Relaxed structures from a DFT study of the etch step (*Si)SiI3 + I(g) → *Si• + SiI4(g) (I• breaking the last Si-Si back bond) on Si(111), with one H on each top Si atom

They can include metastable forms and reference structures, such as a clean host or a free molecule. Learned potentials proposed many of the starting structures, and made any amorphous part.

A slab (H17I4Si55, net moment 0.1 μB), relaxed in r2SCAN+rVV10 with the first 27 atoms held:
76
Lattice="11.531 0 0 -5.7655 9.9861 0 0 0 27.5" pbc="T T F"
H 1.922 1.11 6
H 5.765 1.11 6
H 9.609 1.11 6
H 0 4.438 6
H 3.844 4.438 6
H 7.687 4.438 6
H -1.922 7.767 6
H 1.922 7.767 6
H 5.766 7.767 6
Si 1.922 1.11 7.496
Si 5.765 1.11 7.496
Si 9.609 1.11 7.496
Si 0 4.438 7.496
Si 3.844 4.438 7.496
Si 7.687 4.438 7.496
Si -1.922 7.767 7.496
Si 1.922 7.767 7.496
Si 5.766 7.767 7.496
Si 0 0 8.28
Si 3.844 0 8.28
Si 7.687 0 8.28
Si -1.922 3.329 8.28
Si 1.922 3.329 8.28
Si 5.766 3.329 8.28
Si -3.844 6.657 8.28
Si 0 6.657 8.28
Si 3.844 6.657 8.28
Si 3.846 0.013 10.621
Si 11.529 0.001 10.631
Si -1.913 3.318 10.627
Si 1.925 3.326 10.64
Si 5.767 3.328 10.628
Si 0.019 6.647 10.62
Si 7.679 6.648 10.62
Si 3.847 6.656 10.64
Si 1.935 9.984 10.627
Si 3.847 2.233 11.448
Si 7.683 2.222 11.42
Si 5.756 5.54 11.448
Si -1.92 5.551 11.375
Si -3.841 8.874 11.384
Si -0.004 8.875 11.375
Si 0.002 2.217 11.453
Si 1.932 5.542 11.46
Si 3.846 8.876 11.454
Si -1.912 5.555 13.7
Si -3.833 8.866 13.711
Si -0.005 8.868 13.7
Si 0.007 2.207 13.815
Si 3.85 2.219 13.813
Si 7.693 2.216 13.766
Si 1.929 5.544 13.832
Si 5.769 5.543 13.813
Si 3.855 8.876 13.816
Si 1.934 1.071 14.535
Si 5.775 1.077 14.514
Si -0.031 4.448 14.533
Si 7.722 4.448 14.511
Si -1.921 7.766 14.49
Si 1.892 7.79 14.53
Si 5.8 7.775 14.541
Si 9.594 1.118 14.568
Si 3.85 4.436 14.652
H 1.981 0.945 16.012
H 5.791 0.956 15.997
H -0.147 4.515 16.015
H 7.839 4.498 15.992
H -1.915 7.763 15.983
H 5.922 7.792 16.019
H 1.77 7.86 16.011
H 9.532 1.153 16.055
Si 3.838 4.44 17.045
I 1.893 3.23 17.965
I 5.823 3.323 17.969
I 3.861 6.73 17.966
I 0.014 0.01 18.154

A slab (H17I4Si55, net moment 1 μB), relaxed in r2SCAN+rVV10 with the first 27 atoms held:
76
Lattice="11.531 0 0 -5.7655 9.9861 0 0 0 27.5" pbc="T T F"
H 1.922 1.11 6
H 5.765 1.11 6
H 9.609 1.11 6
H 0 4.438 6
H 3.844 4.438 6
H 7.687 4.438 6
H -1.922 7.767 6
H 1.922 7.767 6
H 5.766 7.767 6
Si 1.922 1.11 7.496
Si 5.765 1.11 7.496
Si 9.609 1.11 7.496
Si 0 4.438 7.496
Si 3.844 4.438 7.496
Si 7.687 4.438 7.496
Si -1.922 7.767 7.496
Si 1.922 7.767 7.496
Si 5.766 7.767 7.496
Si 0 0 8.28
Si 3.844 0 8.28
Si 7.687 0 8.28
Si -1.922 3.329 8.28
Si 1.922 3.329 8.28
Si 5.766 3.329 8.28
Si -3.844 6.657 8.28
Si 0 6.657 8.28
Si 3.844 6.657 8.28
Si 3.844 0.016 10.621
Si 7.692 0.002 10.628
Si 11.528 0.002 10.628
Si 1.929 3.333 10.64
Si 5.759 3.332 10.64
Si 9.61 3.324 10.628
Si 0.015 6.649 10.622
Si 3.844 6.649 10.64
Si 7.674 6.649 10.621
Si 0.005 2.222 11.421
Si 7.684 2.222 11.421
Si -1.921 5.554 11.369
Si -3.838 8.873 11.369
Si -0.005 8.873 11.369
Si 3.844 8.872 11.422
Si 3.844 2.228 11.459
Si 1.93 5.543 11.459
Si 5.758 5.543 11.459
Si -1.921 5.561 13.695
Si -3.831 8.869 13.694
Si -0.011 8.869 13.695
Si 0.02 2.229 13.781
Si 3.845 2.218 13.834
Si 7.669 2.23 13.782
Si 1.922 5.548 13.835
Si 5.767 5.547 13.835
Si 3.845 8.854 13.782
Si 9.611 1.109 14.438
Si 1.919 1.065 14.526
Si 5.772 1.065 14.527
Si -0.039 4.455 14.527
Si 7.729 4.456 14.527
Si -1.92 7.766 14.483
Si 1.887 7.792 14.527
Si 5.803 7.792 14.527
Si 3.845 4.438 14.654
H 1.894 0.933 16.008
H 5.797 0.933 16.009
H 9.609 1.111 16.046
H -0.166 4.499 16.009
H 7.856 4.5 16.009
H -1.921 7.766 15.977
H 1.786 7.88 16.009
H 5.905 7.879 16.009
Si 3.845 4.436 17.041
I 1.871 3.296 17.959
I 5.82 3.296 17.958
I 3.846 6.717 17.959
I 9.616 1.103 18.062
